Relaxed structures: amorphous Ge6Sb6Te88

A learned potential made each cell by melting and quenching, and DFT then relaxed it at 0 K.

A cell of the glass, with its volume free (Ge6Sb6Te88), relaxed in r2SCAN+rVV10:
100
Lattice="15.2814 0 0 0 15.2814 0 0 0 15.2814" pbc="T T T"
Te 7.155 1.133 0.124
Te 13.425 3.594 0.068
Te 6.488 5.342 0.22
Te 9.908 14.646 0.201
Te 3.229 7.314 0.287
Te 0.497 9.75 0.344
Te 12.818 7.417 0.389
Te 2.407 4.718 0.595
Te 6.689 9.038 0.765
Sb 6.236 12.033 1.134
Te 8.293 3.325 1.423
Te 1.687 13.506 1.433
Sb 9.404 8.968 1.495
Te 12.386 11.418 1.677
Ge 14.764 0.208 1.753
Te 8.828 12.748 2.079
Te 5.304 15.049 2.232
Te 12.932 2.323 2.619
Te 0.198 5.901 2.754
Te 10.169 1.296 2.951
Te 1.246 1.806 3.02
Te 9.426 6.317 3.096
Te 3.795 7.871 3.069
Te 0.09 10.205 3.077
Te 12.721 6.276 3.238
Te 3.491 10.971 3.414
Te 14.058 13.893 3.812
Ge 1.288 7.978 3.892
Te 3.285 13.801 4.044
Te 7.374 8.86 4.118
Te 7.636 14.977 4.357
Te 6.153 11.381 4.452
Te 4.323 4.989 5.055
Te 12.448 9.203 5.143
Te 13.18 0.742 5.308
Te 9.933 2.785 5.425
Ge 0.308 1.877 5.465
Te 7.204 2.227 5.486
Te 3.728 2.38 5.786
Te 10.663 13.173 5.833
Sb 0.494 4.582 5.982
Te 12.977 4.934 5.956
Te 9.369 6.119 6.012
Te 0.868 7.942 6.466
Te 8.648 8.96 6.668
Te 8.275 12.094 6.694
Ge 12.083 11.215 6.805
Te 1.575 0.119 7.033
Te 6.155 5.547 7.104
Te 3.31 11.289 7.126
Te 14.573 11.959 7.137
Te 12.401 7.638 7.489
Te 3.36 8.592 7.878
Te 5.506 14.856 7.984
Te 14.284 14.383 8.548
Sb 2.905 2.308 8.559
Te 9.351 4.49 8.744
Te 0.521 3.904 8.77
Te 11.05 9.859 8.822
Te 6.889 1.928 8.851
Te 12.922 2.042 8.941
Te 3.959 5.333 8.921
Te 10.441 0.675 9.014
Te 2.419 12.377 9.503
Te 11.955 4.712 9.584
Te 7.639 7.047 9.62
Te 5.865 9.384 9.625
Te 8.649 12.648 9.743
Sb 0.332 10.22 9.803
Te 5.895 13.19 10.064
Te 12.057 13.442 10.067
Te 14.555 7.153 10.179
Te 11.631 7.966 11.457
Te 13.601 11.397 11.456
Te 2.64 0.642 11.624
Ge 9.576 0.642 11.561
Te 7.118 1.555 11.576
Te 4.535 4.391 11.654
Te 0.564 14.101 11.781
Te 1.238 3.172 12.058
Te 6.938 6 12.152
Te 9.085 9.017 12.242
Te 2.802 7.229 12.285
Te 9.608 13.385 12.343
Te 5.462 9.169 12.423
Te 11.244 5.375 12.475
Te 1.483 9.711 12.471
Te 13.388 0.415 12.638
Te 0.176 6.02 12.556
Te 4.095 11.521 13.193
Te 10.935 1.921 13.413
Te 6.495 12.973 13.747
Te 10.052 10.536 14.346
Te 0.552 12.382 14.267
Sb 15.226 1.683 14.423
Te 4.628 3.417 14.695
Ge 12.789 9.991 14.671
Te 10.288 6.453 15.152
Te 12.616 13.543 15.15
Te 3.478 14.974 15.18

A cell of the glass, with its volume free (Ge6Sb6Te88), relaxed in r2SCAN+rVV10:
100
Lattice="15.3622 0 0 0 15.3622 0 0 0 15.3622" pbc="T T T"
Te 14.587 2.891 0.256
Te 10.63 5.439 0.632
Te 5.238 7.567 0.647
Ge 1.682 7.155 0.729
Te 7.843 15.095 1.13
Te 10.068 11.064 1.17
Te 14.224 12.351 1.417
Te 1.855 9.709 1.456
Te 14.749 6.07 1.579
Te 12.734 14.768 1.574
Te 2.02 14.949 1.744
Te 10.615 1.727 1.823
Te 5.52 11.544 1.945
Te 3.525 5.86 2.021
Te 9.176 7.351 2.071
Te 13.418 8.915 2.361
Ge 4.262 9.247 2.418
Te 7.46 3.581 2.569
Ge 11.984 11.103 3.055
Sb 12.421 3.444 3.177
Te 7.81 10.554 3.333
Te 4.977 2.158 3.412
Te 10.769 13.656 3.393
Te 0.911 2.543 3.516
Te 0.704 13.315 3.548
Te 4.208 13.752 3.811
Sb 6.924 14.99 3.825
Sb 11.451 7.391 3.85
Te 0.672 5.266 3.962
Te 6.634 5.75 4.18
Ge 9.069 1.814 4.298
Te 13.877 1.475 4.695
Te 0.389 8.662 4.791
Te 4.707 8.622 4.912
Te 10.521 9.815 5.037
Te 10.493 3.901 5.186
Te 8.051 12.629 5.339
Ge 5.448 3.775 5.446
Te 3.465 0.611 5.523
Te 11.025 0.048 5.585
Te 13.666 13.014 6.143
Te 13.739 7.362 6.184
Te 7.405 2.481 6.733
Te 2.404 8.058 6.745
Te 3.263 4.082 6.857
Te 5.922 0.043 7.032
Te 14.607 3.729 7.142
Te 5.114 11.902 7.064
Te 9.878 6.57 7.156
Te 0.683 12.043 7.447
Te 7.614 9.961 7.501
Te 11.871 11.475 7.561
Te 8.609 13.997 8.151
Sb 14.438 1.133 8.29
Te 5.872 7.071 8.289
Te 13.633 9.136 8.45
Te 11.662 1.564 8.83
Te 2.405 14.911 8.78
Te 9.855 8.854 8.927
Te 3.286 10.747 8.865
Te 11.079 4.974 9.053
Te 4.663 4.702 9.182
Te 0.669 7.602 9.29
Sb 7.095 11.964 9.452
Te 0.284 4.88 9.577
Te 15.327 13.422 9.773
Te 8.687 3.736 10.033
Te 11.102 14.68 10.308
Te 2.9 1.621 10.609
Te 13.248 11.349 10.591
Te 5.765 1.608 10.691
Te 5.877 8.653 10.687
Te 3.642 12.675 10.945
Te 15.108 1.757 10.988
Te 9.707 11.332 10.959
Sb 8.395 7.362 11.088
Te 13.318 4.321 11.828
Te 0.392 10.966 11.876
Te 11.75 6.694 12.003
Te 7.541 14.182 12.392
Te 13.153 14.919 12.38
Te 5.23 5.579 12.578
Te 8.964 3.354 12.688
Te 9.324 9.402 12.901
Ge 5.567 0.394 12.965
Te 3.504 10.735 13.044
Te 3.017 14.961 13.194
Te 6.302 10.086 13.442
Te 1.548 6.97 13.493
Te 15.004 8.965 13.702
Te 11.059 13.683 13.81
Te 3.809 3.549 13.875
Te 7.67 5.592 13.908
Te 12.219 3.084 14.165
Te 12.298 7.319 14.649
Te 12.243 11.342 14.62
Te 7.106 12.593 14.61
Te 15.111 0.143 15.104
Te 5.836 1.924 15.069
Te 2.905 12.871 15.121

A cell of the glass, with its volume free (Ge6Sb6Te88), relaxed in r2SCAN+rVV10:
100
Lattice="15.3157 0 0 0 15.3157 0 0 0 15.3157" pbc="T T T"
Te 13.755 6.503 0.001
Sb 5.028 7.512 0.06
Te 1.232 0.831 0.267
Te 8.33 8.002 0.761
Te 7.59 2.451 1.051
Te 12.656 8.701 1.238
Te 10.516 11.95 1.305
Te 1.514 13.232 1.382
Te 5.39 14.917 1.449
Te 9.861 5.733 1.512
Te 3.4 3.729 1.59
Te 9.385 0.364 1.664
Te 4.777 10.588 1.691
Te 13.213 12.671 2.083
Te 11.918 3.216 2.429
Te 15.08 9.634 2.545
Ge 3.896 12.988 2.473
Te 1.075 7.198 2.785
Te 14.974 0.777 2.866
Te 14.579 3.544 3.062
Te 4.936 7.224 3.44
Te 7.6 7.76 3.542
Ge 4.827 4.58 3.612
Te 9.256 11.353 3.635
Te 11.566 7.401 3.659
Te 7.223 3.467 3.822
Te 2.278 0.923 3.914
Te 8.06 13.721 4.604
Te 10.502 2.848 4.782
Te 12.892 12.685 4.794
Te 1.314 11.495 4.887
Ge 3.773 12.327 4.93
Te 5.233 0.686 5.209
Te 11.516 15.12 5.22
Te 0.134 6.489 5.31
Te 3.283 4.393 5.736
Te 5.528 10.519 5.673
Te 12.828 8.711 5.887
Te 9.961 5.565 6.093
Te 13.719 1.272 6.197
Sb 0.992 14.805 6.334
Ge 7.35 4.009 6.688
Te 2.164 7.698 6.842
Te 10.516 10.011 6.779
Te 7.232 12.308 6.881
Te 3.883 14.114 6.909
Te 4.934 2.748 7.241
Te 8.307 7.747 7.396
Sb 0.598 9.993 7.371
Te 1.43 1.998 7.634
Te 8.888 2.086 7.835
Te 12.319 5.444 7.769
Te 11.633 12.835 7.976
Te 12.534 2.693 8.49
Te 6.651 5.758 8.554
Te 6.878 0.458 8.81
Te 2.593 11.182 8.941
Te 0.39 13.311 8.911
Te 4.336 8.808 9.125
Te 15.265 5.78 9.355
Te 11.005 9.087 9.612
Te 12.598 14.943 9.717
Te 6.61 10.496 9.859
Te 12.771 11.174 9.948
Te 0.389 1.554 10.146
Te 15.257 8.43 10.196
Te 9.679 4.92 10.543
Te 5.613 2.105 10.641
Te 8.771 12.48 10.715
Te 3.481 5.246 10.805
Te 1.943 14.735 10.916
Te 10.139 0.34 10.98
Te 11.502 3.081 11.486
Sb 3.129 8.052 11.717
Te 14.645 4.838 11.853
Te 12.747 8.201 11.872
Te 6.496 13.682 12.182
Te 5.858 7.985 12.625
Ge 5.855 10.824 12.63
Te 3.224 11.194 12.73
Te 7.38 2.016 12.821
Te 1.961 4.21 12.846
Te 13.706 1.064 12.888
Te 8.201 4.715 12.886
Te 9.224 10.802 12.919
Te 10.133 7.759 13.223
Te 3.134 1.341 13.251
Te 11.884 12.395 13.525
Te 14.598 13.385 13.483
Ge 10.483 14.647 13.479
Te 14.932 10.542 13.648
Te 4.288 14.133 14.278
Sb 11.267 5.421 14.377
Te 8.132 14.401 14.603
Te 14.722 2.918 14.736
Te 2.204 7.509 14.774
Te 11.663 0.941 15.145
Te 5.238 4.663 15.055
Te 6.884 11.002 15.159
Sb 1.953 10.426 15.289

A cell of the glass, with its volume free (Ge6Sb6Te88), relaxed in r2SCAN+rVV10:
100
Lattice="15.3391 0 0 0 15.3391 0 0 0 15.3391" pbc="T T T"
Te 6.479 2.276 0.102
Te 10.468 5.309 0.077
Te 12.261 1.579 0.213
Te 9.656 13.363 0.614
Te 6.312 12.451 0.708
Te 13.693 6.053 0.787
Sb 11.89 8.425 0.877
Te 2.397 10.75 0.989
Ge 0.801 0.419 1.139
Te 13.487 12.922 1.428
Te 1.23 2.957 1.513
Te 3.005 14.43 1.475
Te 9.939 1.022 1.605
Te 0.831 6.858 1.926
Te 6.455 9.828 1.907
Sb 3.968 2.012 2.255
Te 4.141 4.887 2.747
Te 10.213 4.356 2.79
Ge 4.114 10.362 2.953
Te 14.398 15.077 3.004
Te 6.785 1.384 3.085
Te 13.141 3.706 3.43
Te 12.745 9.263 3.435
Te 6.775 4.409 3.577
Te 10.132 7.047 3.617
Te 0.21 11.225 3.579
Te 10.513 12.576 3.855
Sb 1.964 13.7 4.165
Te 10.723 15.313 4.162
Te 3.343 8.285 4.333
Te 14.851 7.11 4.407
Te 7.765 12.507 4.419
Te 0.291 2.52 4.519
Te 7.107 7.13 4.791
Te 4.36 12.247 4.752
Te 3.181 1.215 5.122
Ge 1.029 9.241 5.064
Te 5.909 0.622 5.755
Te 9.869 3.133 5.857
Ge 12.423 3.664 5.95
Te 1.257 5.363 6.226
Te 13.828 11.982 6.288
Sb 9.709 6.233 6.522
Te 4.183 4.244 6.61
Te 14.104 1.924 6.927
Te 9.594 9.175 7.026
Te 12.572 6.03 7.116
Te 5.285 6.791 7.062
Te 7.882 12.78 7.149
Te 0.902 13.587 7.092
Te 9.495 15.152 7.118
Te 6.705 2.943 7.386
Te 5.871 10.013 7.534
Te 0.26 9.45 7.557
Te 2.121 7.332 8.129
Te 3.593 14.267 8.148
Te 12.642 12.937 8.669
Te 7.716 5.408 8.927
Te 11.558 9.541 9.003
Te 3.689 1.53 9.255
Sb 7.576 8.988 9.536
Te 3.577 10.041 9.489
Te 12.043 3.522 9.719
Te 15.218 12.91 9.916
Te 9.865 15.013 9.871
Te 15.084 3.579 9.957
Te 9.107 3.225 10.078
Te 14.983 0.589 10.285
Te 11.424 7.111 10.408
Te 8.887 11.334 10.543
Te 3.885 4.701 10.633
Te 7.248 15.221 10.569
Te 14.494 8.75 10.838
Te 2.842 13.315 10.874
Ge 2.166 0.564 11.118
Te 6.417 12.506 11.158
Te 5.356 9.376 11.487
Te 1.59 9.684 11.967
Te 2.018 5.99 12.284
Te 12.16 2.537 12.379
Te 7.05 5.696 12.628
Te 11.913 13.637 12.61
Te 5.234 3.324 12.668
Te 14.784 4.238 12.653
Te 10.161 7.881 12.78
Sb 11.363 10.55 12.828
Te 9.578 3.959 12.895
Te 0.969 12.237 12.973
Te 2.787 1.73 13.332
Te 14.163 7.268 13.337
Te 8.869 14.574 13.549
Te 15.292 0.118 14.017
Te 6.183 15.117 14.292
Te 4.221 11.685 14.402
Te 13.704 9.926 14.577
Ge 12.966 14.522 14.768
Te 3.115 5.542 14.89
Te 9.582 10.637 15.024
Te 7.159 6.481 15.268
Te 4.689 7.835 15.26

A cell of the glass, with its volume free (Ge6Sb6Te88), relaxed in r2SCAN+rVV10:
100
Lattice="15.311 0 0 0 15.311 0 0 0 15.311" pbc="T T T"
Sb 3.005 0.505 0.006
Te 4.331 3.444 0.23
Te 0.766 7.033 0.481
Te 13.927 10.798 0.545
Sb 3.513 11.396 0.455
Sb 4.359 7.451 0.562
Sb 10.72 2.512 0.678
Sb 7.11 4.385 1.123
Te 7.637 10.675 1.076
Te 0.219 13.534 1.743
Te 0.944 9.939 1.796
Te 4.542 14.295 1.86
Te 13.175 1.816 2.048
Te 9.182 0.478 2.092
Te 9.876 4.702 2.239
Te 13.262 7.515 2.39
Te 4.95 9.606 2.393
Te 11.861 11.377 2.513
Te 0.786 0.706 2.849
Te 6.588 1.822 2.811
Te 10.629 8.109 2.966
Te 5.534 5.815 3.234
Te 8.465 12.286 3.373
Te 12.368 14 3.406
Te 4.201 3.338 3.771
Te 13.113 5.077 3.878
Te 0.478 4.286 3.991
Te 3.301 0.212 4.148
Te 2.22 11.814 4.377
Ge 9.735 1.011 4.618
Te 5.933 12.02 4.914
Te 1.998 8.077 5.117
Te 14.816 11.805 5.147
Te 8.005 5.985 5.233
Te 7.758 2.604 5.305
Te 11.891 2.184 5.466
Te 8.003 8.79 5.455
Te 10.815 9.068 5.7
Te 14.013 9.207 5.773
Te 6.144 14.625 5.765
Te 9.193 14.078 5.972
Te 4.545 7.934 6.159
Te 12.012 13.286 6.177
Ge 0.806 3.682 6.564
Te 14.496 0.01 6.762
Te 3.461 12.19 6.833
Te 1.786 1.295 6.907
Te 10.351 5.906 6.914
Ge 1.233 7.151 7.479
Te 9.988 3.189 7.56
Te 13.949 6.695 7.654
Te 2.597 5.002 7.894
Ge 3.911 9.765 7.878
Te 13.953 3.885 7.975
Te 0.146 13.055 8.014
Te 5.48 1.008 8.644
Te 7.292 7.759 8.863
Te 10.636 9.465 8.897
Te 13.331 10.12 9.043
Te 5.63 3.735 9.149
Te 6.129 10.337 9.113
Te 1.822 8.996 9.265
Te 11.875 0.226 9.443
Te 10.924 12.919 9.404
Te 5.027 13.188 9.879
Te 8.015 0.838 10.121
Te 8.236 4.014 10.053
Te 11.386 5.058 10.344
Te 8.146 13.342 10.263
Te 0.94 14.422 10.417
Te 2.652 12.487 11.268
Te 14.392 2.026 11.481
Te 15.117 6.255 11.575
Te 6.936 7.045 11.587
Te 10.768 7.584 11.593
Te 13.241 11.394 11.568
Te 10.612 1.267 11.733
Te 1.924 2.488 11.763
Ge 13.275 4.374 12.006
Te 9.385 10.39 12.336
Te 3.843 6.116 12.473
Te 0.177 10.177 12.717
Te 4.796 3.458 12.761
Te 6.657 9.615 12.791
Ge 1.59 4.794 12.932
Te 4.83 0.039 13.121
Te 10.48 14.308 13.468
Te 3.503 9.295 13.749
Sb 14.115 7.885 13.827
Te 8.236 3.006 13.934
Te 10.135 6.202 14.023
Te 13.196 14.079 13.956
Te 7.319 0.418 14.317
Te 1.468 13.41 14.456
Te 12.606 5.001 14.562
Te 6.18 12.399 14.632
Te 13.905 1.366 14.674
Te 10.182 11.285 14.898
Te 7.035 6.979 15.044
Te 0.469 4.241 15.251

A cell of the glass, with its volume free (Ge6Sb6Te88), relaxed in r2SCAN+rVV10:
100
Lattice="15.2518 0 0 0 15.2518 0 0 0 15.2518" pbc="T T T"
Te 5.682 4.209 0.089
Te 10.85 7.366 0.132
Te 0.456 3.837 0.689
Te 1.972 8.908 0.899
Te 8.951 11.081 0.949
Te 3.195 12.941 0.936
Te 8.009 8.446 1.01
Te 13.025 9.721 1.024
Te 4.518 6.428 1.133
Te 4.211 2.05 1.334
Te 9.962 2.615 1.519
Te 0.897 11.394 1.467
Sb 11.984 13.821 1.758
Ge 13.97 2.19 1.851
Te 5.173 10.532 1.924
Te 12.072 3.857 2.771
Te 14.359 6.666 2.89
Te 0.497 0.72 3.148
Te 7.875 5.146 3.145
Te 7.226 12.151 3.055
Te 9.564 0.339 3.219
Te 2.429 3.469 3.189
Te 11.401 10.989 3.342
Te 3.448 14.53 3.304
Te 1.653 7.618 3.502
Te 14.198 13.698 3.508
Te 5.439 6.408 3.801
Te 9.815 6.803 4.136
Te 3.625 10.385 4.238
Te 7.39 1.653 4.494
Te 13.891 10.505 4.826
Sb 12.982 7.78 5.126
Te 5.149 12.717 5.215
Te 15.181 3.86 5.343
Te 10.111 12.837 5.31
Te 4.303 3.399 5.359
Te 7.548 9.265 5.643
Te 3.391 0.839 6.131
Te 11.63 1.341 6.086
Te 1.659 5.963 6.185
Te 7.201 14.803 6.271
Te 10.85 5.58 6.729
Te 1.876 13.005 6.729
Sb 12.396 13.913 6.67
Te 6.55 7.028 6.988
Te 10.372 9.921 7.007
Te 1.266 10.237 6.969
Te 14.795 7.412 7.315
Te 6.356 11.183 7.327
Te 0.293 1.9 7.352
Te 3.597 8.498 7.426
Te 13.128 10.634 7.657
Te 8.086 3.943 7.945
Ge 5.372 0.687 8.033
Ge 13.033 2.117 8.151
Ge 10.216 7.667 8.366
Te 0.231 14.022 8.76
Te 9.101 1.552 8.893
Te 5.482 4.2 8.931
Te 4.63 13.492 8.967
Te 12.307 4.44 9.145
Te 11.117 13.904 9.267
Te 1.88 4.794 9.486
Te 7.785 7.742 9.536
Te 8.455 11.758 9.596
Te 3.296 7.457 10.091
Te 12.921 0.527 10.282
Te 11.874 7.687 10.423
Te 0.39 9.27 10.399
Te 2.397 1.859 10.644
Sb 1.678 12.45 10.723
Te 6.81 13.74 10.717
Te 13.01 10.318 10.847
Te 5.069 9.739 11.114
Sb 15.178 5.665 11.316
Ge 9.122 2.122 11.452
Te 6.367 4.835 11.477
Te 10.39 4.597 11.745
Te 9.803 11.189 12.02
Te 3.03 14.686 12.139
Te 14.574 3.055 12.18
Te 9.208 8.465 12.18
Te 6.728 2.276 12.489
Te 14.836 12.421 12.584
Te 10.099 15.205 12.576
Te 3.367 3.223 12.88
Te 3.74 11.121 13.136
Te 1.982 6.501 13.171
Te 0.794 9.083 13.189
Te 6.661 8.598 13.57
Sb 12.377 3.862 13.761
Te 0.833 14.956 13.972
Te 13.31 6.47 14.105
Te 6.431 11.686 14.11
Te 9.182 5.214 14.446
Ge 2.057 1.995 14.846
Te 12.35 11.977 14.838
Te 6.056 14.419 14.908
Te 8.749 15.1 15.039
Te 13.12 0.575 15.221
